Relaxed structures: AgAlSiTe4

One point defect at a time was put into AgAlSiTe4: Al vacancy; Al-on-Si antisite; Te interstitial. The perfect cell has 35 atoms. Its lattice was held, and the atoms relaxed.

AgAlSiTe4 (I-4), relaxed in r2SCAN+D3(BJ)-ATM:
{"group": "I-4", "cell": {"a": 6.114, "c": 11.413}, "sites": [["Ag", "2a", 0, 0, 0], ["Al", "2d", 0, 0.5, 0.75], ["Si", "2b", 0, 0, 0.5], ["Te", "8g", 0.2176, 0.2459, 0.365]]}

A neutral Al vacancy in AgAlSiTe4 (I-4), 35-atom cell, relaxed in r2SCAN:
{"group": "C2", "cell": {"a": 19.497, "b": 11.464, "c": 13.786, "beta": 135.0}, "sites": [["Ag", "2a", 0, 0.5952, 0], ["Ag", "4c", 0.0908, 0.0925, 0.3922], ["Ag", "4c", 0.1993, 0.6072, 0.7986], ["Al", "4c", 0.1053, 0.8531, 0.9161], ["Al", "4c", 0.1965, 0.3488, 0.2953], ["Si", "2a", 0, 0.0989, 0], ["Si", "4c", 0.0901, 0.6063, 0.3939], ["Si", "4c", 0.1991, 0.0961, 0.8026], ["Te", "4c", 0.0419, 0.7492, 0.6956], ["Te", "4c", 0.0439, 0.4635, 0.213], ["Te", "4c", 0.0536, 0.9634, 0.1878], ["Te", "4c", 0.0587, 0.227, 0.6899], ["Te", "4c", 0.0958, 0.4779, 0.557], ["Te", "4c", 0.1348, 0.2331, 0.0789], ["Te", "4c", 0.151, 0.9616, 0.615], ["Te", "4c", 0.1663, 0.7288, 0.1254], ["Te", "4c", 0.2402, 0.7209, 0.4951], ["Te", "4c", 0.2413, 0.4632, 0.9996]]}

A neutral Al vacancy in AgAlSiTe4 (I-4), 35-atom cell, relaxed in PBEsol:
{"group": "C2", "cell": {"a": 19.028, "b": 11.423, "c": 13.455, "beta": 135.0}, "sites": [["Ag", "2a", 0, 0.5961, 0], ["Ag", "4c", 0.0926, 0.0959, 0.3933], ["Ag", "4c", 0.1982, 0.6037, 0.7972], ["Al", "4c", 0.1041, 0.8528, 0.9134], ["Al", "4c", 0.198, 0.3493, 0.2934], ["Si", "2a", 0, 0.0985, 0], ["Si", "4c", 0.0911, 0.6029, 0.3961], ["Si", "4c", 0.1988, 0.0992, 0.8036], ["Te", "4c", 0.0398, 0.4615, 0.2067], ["Te", "4c", 0.0413, 0.7487, 0.688], ["Te", "4c", 0.0587, 0.235, 0.6974], ["Te", "4c", 0.0601, 0.9617, 0.1952], ["Te", "4c", 0.0995, 0.4682, 0.5619], ["Te", "4c", 0.1354, 0.2333, 0.0714], ["Te", "4c", 0.1436, 0.9629, 0.6086], ["Te", "4c", 0.1658, 0.7323, 0.1301], ["Te", "4c", 0.236, 0.4599, 0.9956], ["Te", "4c", 0.24, 0.7251, 0.491]]}

A neutral Al vacancy in AgAlSiTe4 (I-4), 35-atom cell, relaxed in r2SCAN+D3(BJ)-ATM:
{"group": "C2", "cell": {"a": 19.334, "b": 11.413, "c": 13.671, "beta": 135.0}, "sites": [["Ag", "2a", 0, 0.5959, 0], ["Ag", "4c", 0.0915, 0.0938, 0.3929], ["Ag", "4c", 0.1993, 0.6054, 0.7977], ["Al", "4c", 0.1047, 0.8532, 0.915], ["Al", "4c", 0.1973, 0.3493, 0.295], ["Si", "2a", 0, 0.0988, 0], ["Si", "4c", 0.0905, 0.6051, 0.3947], ["Si", "4c", 0.1992, 0.0972, 0.8036], ["Te", "4c", 0.0417, 0.7487, 0.6935], ["Te", "4c", 0.0432, 0.4628, 0.2117], ["Te", "4c", 0.0558, 0.9627, 0.1899], ["Te", "4c", 0.06, 0.2299, 0.6964], ["Te", "4c", 0.097, 0.4737, 0.5581], ["Te", "4c", 0.1348, 0.2334, 0.0769], ["Te", "4c", 0.1488, 0.9623, 0.6136], ["Te", "4c", 0.1665, 0.7305, 0.1269], ["Te", "4c", 0.2398, 0.4617, 0.9985], ["Te", "4c", 0.2398, 0.7227, 0.4937]]}

A neutral Al-on-Si antisite in AgAlSiTe4 (I-4), 35-atom cell, relaxed in r2SCAN:
{"group": "I-4", "cell": {"a": 13.786, "c": 11.464}, "sites": [["Ag", "2a", 0, 0, 0], ["Ag", "8g", 0.098, 0.2996, 0.5001], ["Al", "2b", 0, 0, 0.5], ["Al", "2c", 0, 0.5, 0.25], ["Al", "8g", 0.0976, 0.7977, 0.7505], ["Si", "8g", 0.1007, 0.2994, 0.0008], ["Te", "8g", 0.0359, 0.6444, 0.8692], ["Te", "8g", 0.0481, 0.1627, 0.1349], ["Te", "8g", 0.0548, 0.1407, 0.6384], ["Te", "8g", 0.0643, 0.6542, 0.3645], ["Te", "8g", 0.2383, 0.2478, 0.8677]]}

A neutral Al-on-Si antisite in AgAlSiTe4 (I-4), 35-atom cell, relaxed in PBEsol:
{"group": "I-4", "cell": {"a": 13.455, "c": 11.423}, "sites": [["Ag", "2a", 0, 0, 0], ["Ag", "8g", 0.0978, 0.3002, 0.5013], ["Al", "2b", 0, 0, 0.5], ["Al", "2c", 0, 0.5, 0.25], ["Al", "8g", 0.0973, 0.7986, 0.7505], ["Si", "8g", 0.1013, 0.2996, 0.0004], ["Te", "8g", 0.0354, 0.6388, 0.8656], ["Te", "8g", 0.0416, 0.163, 0.1367], ["Te", "8g", 0.0614, 0.1399, 0.6414], ["Te", "8g", 0.0639, 0.6603, 0.3624], ["Te", "8g", 0.2396, 0.2422, 0.8655]]}

A neutral Al-on-Si antisite in AgAlSiTe4 (I-4), 35-atom cell, relaxed in r2SCAN+D3(BJ)-ATM:
{"group": "I-4", "cell": {"a": 13.671, "c": 11.413}, "sites": [["Ag", "2a", 0, 0, 0], ["Ag", "8g", 0.0979, 0.2997, 0.5003], ["Al", "2b", 0, 0, 0.5], ["Al", "2c", 0, 0.5, 0.25], ["Al", "8g", 0.0976, 0.7979, 0.7506], ["Si", "8g", 0.1008, 0.2994, 0.0007], ["Te", "8g", 0.0356, 0.6429, 0.868], ["Te", "8g", 0.0464, 0.163, 0.1357], ["Te", "8g", 0.0565, 0.1403, 0.6395], ["Te", "8g", 0.0645, 0.6558, 0.3637], ["Te", "8g", 0.2384, 0.2463, 0.8669]]}

A neutral Te interstitial in AgAlSiTe4 (I-4), 35-atom cell, relaxed in r2SCAN:
36
Lattice="9.2482 -3.0827 5.7319 -3.0827 -9.2482 -5.7319 3.0827 9.2482 -5.7319" pbc="T T T"
Al 3.017 -0.048 -8.513
Te 4.767 -1.572 -7.228
Te 1.335 1.482 -7.193
Te 1.329 -4.814 -7.134
Ag 9.062 -3.076 -5.758
Ag 3.072 -3.163 -5.69
Si -0.016 -0.046 -5.704
Si 6.085 -0.038 -5.712
Ag 3.079 3.143 -5.722
Si -0.037 -6.249 -5.557
Te 6.945 3.377 -4.589
Te 1.442 -1.445 -4.197
Te 7.631 -1.306 -4.162
Te 4.443 1.19 -4.213
Te 4.532 7.615 -4.186
Te 4.644 -4.818 -4.078
Te 1.487 -7.576 -4.037
Te -1.542 -4.902 -4.047
Al -0.064 -3.086 -2.799
Al 6.091 -2.987 -2.815
Al 5.953 2.585 -2.406
Te 4.344 -1.285 -1.759
Te 4.415 -7.916 -1.672
Te 7.832 -4.542 -1.54
Te 1.752 -4.446 -1.454
Te 10.448 4.545 -1.536
Te 1.739 1.52 -1.423
Te 7.916 1.351 -1.185
Ag 6.407 -6.52 -0.227
Si 3.042 -2.683 -0.102
Si 9.229 3.056 0.141
Ag 6.016 -0.191 0.186
Te 4.998 -3.438 1.24
Te 7.893 -1.73 1.639
Te 10.854 1.791 1.631
Al 9.411 -0.016 2.895

A neutral Te interstitial in AgAlSiTe4 (I-4), 35-atom cell, relaxed in PBEsol:
36
Lattice="9.0257 -3.0086 5.7113 -3.0086 -9.0257 -5.7113 3.0086 9.0257 -5.7113" pbc="T T T"
Ag 0.008 -0.06 -11.291
Al 3.03 -0.107 -8.506
Te 1.367 1.523 -7.268
Te 4.782 -1.607 -7.234
Te 1.263 -4.672 -7.084
Ag 3.002 -3.036 -5.693
Ag 3.02 3.093 -5.724
Si 5.943 0.002 -5.644
Si -0.142 -6.033 -5.514
Te 6.128 3.309 -4.446
Te 1.428 -1.325 -4.194
Te 4.463 -4.737 -4.073
Te 7.547 -1.238 -4.115
Te 4.104 0.988 -4.14
Te 4.544 7.199 -4.109
Te 1.479 -7.319 -4.048
Te 1.654 4.779 -4.047
Al 6.001 -2.957 -2.857
Al -0.099 -2.982 -2.845
Al 5.596 2.244 -2.168
Te 7.836 -4.47 -1.683
Te 4.232 -1.376 -1.687
Te 1.718 -4.428 -1.615
Te 4.289 -7.506 -1.538
Te 10.288 4.57 -1.463
Te 7.946 1.342 -1.388
Te 1.671 1.459 -1.443
Ag 6.18 -5.997 -0.142
Ag 5.881 0.111 -0.088
Si 9.013 -2.953 -0.036
Si 3.159 -2.95 -0.009
Si 9.07 3.021 0.143
Te 5.128 -3.788 1.361
Te 7.537 -1.573 1.508
Te 7.319 -7.708 1.661
Al 9.086 0.053 2.904

A neutral Te interstitial in AgAlSiTe4 (I-4), 35-atom cell, relaxed in r2SCAN+D3(BJ)-ATM:
36
Lattice="9.1711 -3.057 5.7064 -3.057 -9.1711 -5.7064 3.057 9.1711 -5.7064" pbc="T T T"
Al 3.004 -0.053 -8.478
Te 4.748 -1.579 -7.21
Te 1.319 1.485 -7.184
Te 1.293 -4.752 -7.102
Ag 3.047 -3.132 -5.669
Ag 9.002 -3.064 -5.715
Si -0.011 -0.038 -5.682
Si 6.035 -0.035 -5.687
Ag 3.046 3.12 -5.714
Si -0.057 -6.184 -5.521
Te 6.82 3.329 -4.554
Te 1.447 -1.416 -4.17
Te 4.37 1.163 -4.192
Te 4.504 7.512 -4.152
Te 4.589 -4.784 -4.05
Te 7.59 -1.278 -4.134
Te 1.62 4.85 -4.078
Te 1.485 -7.488 -4.009
Te -1.569 -4.851 -4.014
Al -0.07 -3.051 -2.79
Al 6.051 -2.962 -2.806
Al 5.868 2.542 -2.36
Te 4.368 -7.826 -1.676
Te 4.307 -1.275 -1.747
Te 7.799 -4.517 -1.556
Te 1.744 -4.426 -1.471
Te 10.352 4.533 -1.533
Te 1.73 1.494 -1.417
Te 7.868 1.33 -1.194
Ag 6.339 -6.441 -0.232
Si 3.041 -2.694 -0.096
Si 9.155 3.037 0.142
Ag 5.963 -0.174 0.184
Te 5.006 -3.459 1.223
Te 7.819 -1.708 1.636
Al 9.341 -0.003 2.883
